Relaxed structures from a DFT study of atomic N adsorbed on bare hexagonal La2O3(0001)

They can include metastable forms and reference structures, such as a clean host or a free molecule. Learned potentials proposed many of the starting structures, and made any amorphous part.

A slab (La36NO54, net moment 1 μB), relaxed in r2SCAN+rVV10 with the first 45 atoms held:
91
Lattice="11.7859 0 0 -5.893 10.2069 0 0 0 27" pbc="T T F"
O 1.963 1.134 5
O 5.891 1.134 5
O 9.82 1.134 5
O -0.001 4.536 5
O 3.927 4.536 5
O 7.856 4.536 5
O -1.966 7.938 5
O 1.963 7.938 5
O 5.891 7.938 5
La -0.001 2.267 5.603
La 3.928 2.267 5.603
La 7.856 2.267 5.603
La -1.965 5.67 5.603
La 1.963 5.67 5.603
La 5.892 5.67 5.603
La -3.93 9.072 5.603
La -0.001 9.072 5.603
La 3.928 9.072 5.603
O 3.926 0 7.106
O 7.855 0 7.106
O 11.784 0 7.106
O 1.962 3.402 7.106
O 5.891 3.402 7.106
O 9.819 3.402 7.106
O -0.002 6.805 7.106
O 3.926 6.805 7.106
O 7.855 6.805 7.106
La 1.96 1.131 8.585
La 5.888 1.131 8.585
La 9.817 1.131 8.585
La -0.005 4.533 8.585
La 3.924 4.533 8.585
La 7.853 4.533 8.585
La -1.969 7.936 8.585
La 1.96 7.936 8.585
La 5.888 7.936 8.585
O -0.004 2.265 9.241
O 3.924 2.265 9.241
O 7.853 2.265 9.241
O -1.968 5.668 9.241
O 1.96 5.668 9.241
O 5.889 5.668 9.241
O -3.933 9.07 9.241
O -0.004 9.07 9.241
O 3.924 9.07 9.241
O 1.953 1.122 11.015
O 5.896 1.123 11.014
O 9.817 1.13 11.03
O -0.003 4.526 11.018
O 3.924 4.539 11.022
O 7.851 4.526 11.017
O 1.965 7.944 11.045
O 5.884 7.944 11.044
O -1.969 7.953 11.039
La 0.003 2.267 11.683
La 3.924 2.256 11.686
La 7.846 2.268 11.683
La -1.969 5.67 11.694
La 1.95 5.657 11.673
La 5.899 5.657 11.673
La -3.933 9.075 11.688
La -0.005 9.076 11.688
La 3.925 9.083 11.678
O -0.013 6.763 13.143
O 7.86 6.761 13.141
O 0.005 0.032 13.17
O 7.844 0.033 13.172
O 3.925 0.082 13.186
O -1.97 3.419 13.168
O 1.988 3.385 13.16
O 5.861 3.387 13.161
O 3.925 6.763 13.18
La 3.925 4.593 14.615
La 1.975 7.914 14.639
La 5.874 7.913 14.64
La 1.882 1.092 14.703
La 5.968 1.092 14.704
La 9.817 1.135 14.661
La -0.01 4.542 14.685
La 7.859 4.542 14.685
La -1.968 7.951 14.696
O -3.974 9.01 15.219
O 0.037 9.009 15.223
O 3.924 9.07 15.238
O -0.034 2.273 15.292
O 7.883 2.273 15.294
O -1.968 5.684 15.288
O 1.958 5.673 15.26
O 5.891 5.673 15.263
N 3.925 2.363 15.571
O 3.924 1.156 16.126

A slab (La36NO54, net moment 1 μB), relaxed in r2SCAN+rVV10 with the first 45 atoms held:
91
Lattice="11.7859 0 0 -5.893 10.2069 0 0 0 27" pbc="T T F"
O 1.963 1.134 5
O 5.891 1.134 5
O 9.82 1.134 5
O -0.001 4.536 5
O 3.927 4.536 5
O 7.856 4.536 5
O -1.966 7.938 5
O 1.963 7.938 5
O 5.891 7.938 5
La -0.001 2.267 5.603
La 3.928 2.267 5.603
La 7.856 2.267 5.603
La -1.965 5.67 5.603
La 1.963 5.67 5.603
La 5.892 5.67 5.603
La -3.93 9.072 5.603
La -0.001 9.072 5.603
La 3.928 9.072 5.603
O 3.926 0 7.106
O 7.855 0 7.106
O 11.784 0 7.106
O 1.962 3.402 7.106
O 5.891 3.402 7.106
O 9.819 3.402 7.106
O -0.002 6.805 7.106
O 3.926 6.805 7.106
O 7.855 6.805 7.106
La 1.96 1.131 8.585
La 5.888 1.131 8.585
La 9.817 1.131 8.585
La -0.005 4.533 8.585
La 3.924 4.533 8.585
La 7.853 4.533 8.585
La -1.969 7.936 8.585
La 1.96 7.936 8.585
La 5.888 7.936 8.585
O -0.004 2.265 9.241
O 3.924 2.265 9.241
O 7.853 2.265 9.241
O -1.968 5.668 9.241
O 1.96 5.668 9.241
O 5.889 5.668 9.241
O -3.933 9.07 9.241
O -0.004 9.07 9.241
O 3.924 9.07 9.241
O 1.967 1.127 11.022
O 5.891 1.125 11.043
O 9.806 1.127 11.021
O -0.007 4.545 11.021
O 3.913 4.539 11.014
O 7.87 4.524 11.041
O -1.962 7.937 11.043
O 1.964 7.933 11.025
O 5.878 7.943 11.014
La -0.01 2.268 11.685
La 3.924 2.286 11.666
La 7.856 2.263 11.692
La -1.965 5.666 11.692
La 1.958 5.663 11.687
La 5.891 5.667 11.694
La -3.952 9.06 11.666
La 0.014 9.059 11.677
La 3.927 9.074 11.688
O 5.845 3.432 13.134
O 7.803 6.824 13.134
O 0.02 0.029 13.166
O 3.882 0.022 13.201
O -1.898 3.358 13.181
O 1.944 3.363 13.166
O 0.024 6.812 13.165
O 3.946 6.789 13.165
O 1.965 10.175 13.165
La 2.047 1.081 14.584
La 5.863 1.121 14.641
La -1.972 7.963 14.641
La 9.755 1.094 14.708
La 3.943 4.534 14.68
La 7.874 4.521 14.697
La -0.003 4.606 14.707
La 1.96 7.936 14.668
La 5.898 7.92 14.68
O 7.772 2.256 15.189
O -2.001 5.742 15.188
O 3.923 2.261 15.269
O 1.984 5.681 15.28
O 5.909 5.656 15.289
O 3.924 9.043 15.28
O -3.93 9.073 15.269
O -0.005 9.07 15.262
O 0.093 2.21 15.456
N -0.941 2.806 16.145
